Relaxed structures from a DFT study of these cases:
- Nb (Im-3m)
- pseudomorphic Nb on Os(0001)

They can include metastable forms and reference structures, such as a clean host or a free molecule. Learned potentials proposed many of the starting structures, and made any amorphous part.

Whole layers (NbOs8, net moment 0.2 μB), relaxed in r2SCAN+rVV10 with the first 2 atoms held:
9
Lattice="2.7307 0 0 1.3654 2.3649 0 0 0 37.1" pbc="T T F"
Os 0 0 2
Os 2.731 1.577 4.155
Os 0 0 6.296
Os 2.731 1.576 8.465
Os 0 0 10.614
Os 2.731 1.576 12.772
Os 1.366 2.365 14.917
Os 2.731 1.576 17.053
Nb 1.366 2.365 19.412

Whole layers (NbOs8), relaxed in r2SCAN+rVV10 with the first 2 atoms held:
9
Lattice="2.7307 0 0 1.3654 2.3649 0 0 0 37.1" pbc="T T F"
Os 0 0 2
Os 2.731 1.577 4.155
Os 0 0 6.297
Os 2.731 1.577 8.461
Os 0 0 10.615
Os 2.731 1.577 12.775
Os 0 0 14.909
Os 2.731 1.577 17.058
Nb 1.365 0.788 19.43

Whole layers (NbOs8), relaxed in PBEsol with the first 2 atoms held:
9
Lattice="2.7284 0 0 1.3642 2.3629 0 0 0 37.0688" pbc="T T F"
Os 0 0 1.998
Os 2.728 1.575 4.151
Os 2.727 0.001 6.293
Os 2.726 1.576 8.462
Os 2.725 0.002 10.612
Os 2.724 1.578 12.769
Os 2.723 0.003 14.913
Os 2.723 1.578 17.051
Nb 2.722 0.004 19.392

Whole layers (NbOs8), relaxed in rev-vdW-DF2 with the first 2 atoms held:
9
Lattice="2.7462 0 0 1.3731 2.3783 0 0 0 37.3107" pbc="T T F"
Os 0 0 2.011
Os 2.746 1.585 4.178
Os 1.373 2.378 6.333
Os 2.747 1.585 8.515
Os 1.374 2.378 10.679
Os 2.747 1.585 12.849
Os 1.375 2.377 15.006
Os 2.748 1.584 17.158
Nb 1.375 2.377 19.514

Whole layers (NbOs8), relaxed in RPBE with the first 2 atoms held:
9
Lattice="2.7636 0 0 1.3818 2.3934 0 0 0 37.5471" pbc="T T F"
Os 0 0 2.024
Os 2.764 1.596 4.205
Os 1.383 2.393 6.372
Os 2.766 1.594 8.568
Os 1.385 2.392 10.743
Os 2.768 1.593 12.928
Os 1.386 2.391 15.098
Os 2.769 1.593 17.261
Nb 1.388 2.39 19.638

Whole layers (Nb2Os8, net moment 0.1 μB), relaxed in r2SCAN+rVV10 with the first 2 atoms held:
10
Lattice="2.7307 0 0 1.3654 2.3649 0 0 0 37.1" pbc="T T F"
Os 0 0 2
Os 2.731 1.577 4.155
Os 0 0 6.298
Os 2.731 1.577 8.465
Os 2.73 0.001 10.612
Os 2.73 1.577 12.774
Os 2.73 0.001 14.918
Os 2.73 1.577 17.045
Nb 2.73 0.002 19.461
Nb 1.362 0.796 22.103

Whole layers (Nb2Os8), relaxed in r2SCAN+rVV10 with the first 2 atoms held:
10
Lattice="2.7307 0 0 1.3654 2.3649 0 0 0 37.1" pbc="T T F"
Os 0 0 2
Os 2.731 1.577 4.155
Os 2.73 0 6.297
Os 2.729 1.577 8.465
Os 2.729 0 10.614
Os 2.729 1.577 12.774
Os 2.728 0 14.915
Os 2.728 1.577 17.049
Nb 2.727 0.001 19.447
Nb 2.727 1.577 22.084

Whole layers (Nb2Os8), relaxed in PBEsol with the first 2 atoms held:
10
Lattice="2.7284 0 0 1.3642 2.3629 0 0 0 37.0688" pbc="T T F"
Os 0 0 1.998
Os 2.728 1.575 4.151
Os 0 0 6.294
Os 2.728 1.575 8.461
Os 0 0 10.612
Os 2.728 1.575 12.771
Os 0 0 14.913
Os 2.729 1.575 17.049
Nb 2.726 0 19.43
Nb 2.721 1.576 22.042

Whole layers (Nb2Os8), relaxed in rev-vdW-DF2 with the first 2 atoms held:
10
Lattice="2.7462 0 0 1.3731 2.3783 0 0 0 37.3107" pbc="T T F"
Os 0 0 2.011
Os 2.746 1.585 4.178
Os 0 0 6.333
Os 2.747 1.585 8.514
Os 0.001 0 10.678
Os 2.747 1.585 12.851
Os 0.001 0 15.005
Os 2.747 1.585 17.155
Nb 2.745 0 19.55
Nb 2.74 1.586 22.177

Whole layers (Nb2Os8), relaxed in RPBE with the first 2 atoms held:
10
Lattice="2.7636 0 0 1.3818 2.3934 0 0 0 37.5471" pbc="T T F"
Os 0 0 2.024
Os 2.764 1.596 4.205
Os 2.762 0 6.372
Os 2.761 1.596 8.566
Os 2.76 0.001 10.742
Os 2.759 1.597 12.929
Os 2.758 0.001 15.098
Os 2.757 1.597 17.257
Nb 2.754 0.002 19.677
Nb 2.749 1.598 22.332

Whole layers (Nb2Os8), relaxed in r2SCAN+rVV10 with the first 2 atoms held:
10
Lattice="2.7307 0 0 1.3654 2.3649 0 0 0 37.1" pbc="T T F"
Os 0 0 2
Os 2.731 1.577 4.155
Os 2.731 0.002 6.298
Os 2.732 1.58 8.465
Os 2.733 0.006 10.614
Os 2.734 1.582 12.775
Os 0.004 0.004 14.917
Os 2.736 1.564 17.052
Nb 2.735 0.053 19.448
Nb 2.735 2.347 22.011

Whole layers (Nb2Os8), relaxed in PBEsol with the first 2 atoms held:
10
Lattice="2.7284 0 0 1.3642 2.3629 0 0 0 37.0688" pbc="T T F"
Os 0 0 1.998
Os 2.728 1.575 4.151
Os 0 0 6.294
Os 2.728 1.576 8.462
Os 2.728 0.002 10.612
Os 2.728 1.576 12.772
Os 1.364 2.362 14.914
Os 2.728 1.557 17.05
Nb 2.728 0.047 19.431
Nb 2.729 2.332 21.968

Whole layers (Nb2Os8), relaxed in rev-vdW-DF2 with the first 2 atoms held:
10
Lattice="2.7462 0 0 1.3731 2.3783 0 0 0 37.3107" pbc="T T F"
Os 0 0 2.011
Os 2.746 1.585 4.178
Os 0 0 6.334
Os 2.747 1.586 8.515
Os 2.747 0.002 10.678
Os 2.747 1.586 12.852
Os 1.374 2.377 15.006
Os 2.747 1.565 17.157
Nb 2.747 0.047 19.551
Nb 2.746 2.348 22.102

Whole layers (Nb2Os8), relaxed in RPBE with the first 2 atoms held:
10
Lattice="2.7636 0 0 1.3818 2.3934 0 0 0 37.5471" pbc="T T F"
Os 0 0 2.024
Os 2.764 1.596 4.205
Os 2.763 0 6.373
Os 2.763 1.596 8.567
Os 2.763 0.002 10.742
Os 2.763 1.596 12.93
Os 4.144 2.392 15.098
Os 2.762 1.577 17.259
Nb 2.763 0.048 19.678
Nb 2.763 2.365 22.259

Whole layers (Nb3Os8), relaxed in r2SCAN+rVV10 with the first 2 atoms held:
11
Lattice="2.7307 0 0 1.3654 2.3649 0 0 0 37.1" pbc="T T F"
Os 0 0 2
Os 2.731 1.577 4.155
Os 0 0 6.298
Os 2.73 1.576 8.465
Os 4.095 2.364 10.616
Os 2.73 1.576 12.777
Os 4.095 2.364 14.918
Os 2.729 1.576 17.05
Nb 4.094 2.364 19.454
Nb 2.727 1.577 22.149
Nb 2.726 0 24.786

Whole layers (Nb3Os8), relaxed in r2SCAN+rVV10 with the first 2 atoms held:
11
Lattice="2.7307 0 0 1.3654 2.3649 0 0 0 37.1" pbc="T T F"
Os 0 0 2
Os 2.731 1.577 4.155
Os 2.73 0 6.298
Os 2.73 1.576 8.466
Os 4.095 2.364 10.615
Os 2.729 1.576 12.775
Os 2.73 0 14.918
Os 2.736 1.58 17.051
Nb 0.003 0.003 19.45
Nb 2.098 1.213 22.071
Nb 0.099 0.058 24.63

Whole layers (Nb3Os8), relaxed in r2SCAN+rVV10 with the first 2 atoms held:
11
Lattice="2.7307 0 0 1.3654 2.3649 0 0 0 37.1" pbc="T T F"
Os 0 0 2
Os 2.731 1.577 4.155
Os 0.001 0.001 6.298
Os 2.732 1.578 8.466
Os 0.002 0.002 10.615
Os 2.733 1.577 12.776
Os 0.002 0.001 14.918
Os 2.731 1.572 17.05
Nb 0.012 0.016 19.454
Nb 2.754 2.317 22.085
Nb 2.086 1.151 24.658

Whole layers (Nb3Os8), relaxed in r2SCAN+rVV10 with the first 2 atoms held:
11
Lattice="2.7307 0 0 1.3654 2.3649 0 0 0 37.1" pbc="T T F"
Os 0 0 2
Os 2.731 1.577 4.155
Os 2.73 0 6.298
Os 2.729 1.576 8.466
Os 4.094 2.364 10.615
Os 2.729 1.574 12.776
Os 1.363 2.361 14.918
Os 2.73 1.566 17.05
Nb 2.72 0.009 19.454
Nb 2.712 2.301 22.086
Nb 3.371 1.128 24.66

Whole layers (Nb3Os8), relaxed in PBEsol with the first 2 atoms held:
11
Lattice="2.7284 0 0 1.3642 2.3629 0 0 0 37.0688" pbc="T T F"
Os 0 0 1.998
Os 2.728 1.575 4.151
Os 2.728 0 6.294
Os 2.727 1.575 8.462
Os 2.727 0 10.611
Os 2.726 1.573 12.772
Os 4.09 2.361 14.915
Os 2.724 1.567 17.047
Nb 2.73 0.011 19.437
Nb 2.738 2.289 22.048
Nb 2.088 1.117 24.593

Whole layers (Nb3Os8), relaxed in rev-vdW-DF2 with the first 2 atoms held:
11
Lattice="2.7462 0 0 1.3731 2.3783 0 0 0 37.3107" pbc="T T F"
Os 0 0 2.011
Os 2.746 1.585 4.178
Os 2.746 0 6.334
Os 2.745 1.585 8.515
Os 2.744 0 10.677
Os 2.744 1.584 12.851
Os 4.116 2.376 15.007
Os 2.741 1.577 17.153
Nb 2.749 0.012 19.555
Nb 2.758 2.319 22.179
Nb 2.091 1.145 24.739

Whole layers (Nb3Os8), relaxed in RPBE with the first 2 atoms held:
11
Lattice="2.7636 0 0 1.3818 2.3934 0 0 0 37.5471" pbc="T T F"
Os 0 0 2.024
Os 2.764 1.596 4.205
Os 0 0 6.373
Os 2.764 1.596 8.568
Os 0 0.001 10.743
Os 2.764 1.595 12.931
Os 1.381 2.392 15.1
Os 2.762 1.589 17.256
Nb 2.768 0.017 19.686
Nb 2.774 2.351 22.344
Nb 2.1 1.166 24.934

Whole layers (NbOs8), relaxed in r2SCAN+rVV10 with the first 2 atoms held:
9
Lattice="2.7307 0 0 1.3654 2.3649 0 0 0 37.1" pbc="T T F"
Os 0 0 2
Os 2.731 1.577 4.155
Os 0 0 6.294
Os 2.731 1.577 8.462
Os 0 0 10.623
Os 2.731 1.577 12.764
Os 0 0 14.897
Nb 2.73 1.577 17.3
Os 2.73 0 19.554

Whole layers (NbOs8), relaxed in r2SCAN+rVV10 with the first 2 atoms held:
9
Lattice="2.7307 0 0 1.3654 2.3649 0 0 0 37.1" pbc="T T F"
Os 0 0 2
Os 2.731 1.577 4.155
Os 1.365 2.364 6.293
Os 2.731 1.575 8.458
Os 1.365 2.363 10.621
Os 2.731 1.574 12.763
Os 1.365 2.362 14.895
Nb 2.731 1.572 17.304
Os 1.365 0.784 19.573

Whole layers (NbOs8), relaxed in PBEsol with the first 2 atoms held:
9
Lattice="2.7284 0 0 1.3642 2.3629 0 0 0 37.0688" pbc="T T F"
Os 0 0 1.998
Os 2.728 1.575 4.151
Os 0 0 6.291
Os 2.729 1.575 8.459
Os 0 0 10.621
Os 2.729 1.575 12.762
Os 0 0 14.896
Nb 2.729 1.575 17.288
Os 0 0 19.529

Whole layers (NbOs8), relaxed in rev-vdW-DF2 with the first 2 atoms held:
9
Lattice="2.7462 0 0 1.3731 2.3783 0 0 0 37.3107" pbc="T T F"
Os 0 0 2.011
Os 2.746 1.585 4.178
Os 0 0 6.331
Os 2.746 1.586 8.513
Os 0 0 10.688
Os 2.746 1.586 12.842
Os 2.746 0 14.99
Nb 2.746 1.586 17.394
Os 2.746 0 19.646

Whole layers (NbOs8), relaxed in RPBE with the first 2 atoms held:
9
Lattice="2.7636 0 0 1.3818 2.3934 0 0 0 37.5471" pbc="T T F"
Os 0 0 2.024
Os 2.764 1.596 4.205
Os 2.763 0.001 6.37
Os 2.762 1.597 8.565
Os 2.761 0.002 10.753
Os 2.761 1.597 12.921
Os 2.76 0.002 15.079
Nb 2.759 1.599 17.507
Os 2.759 0.003 19.777
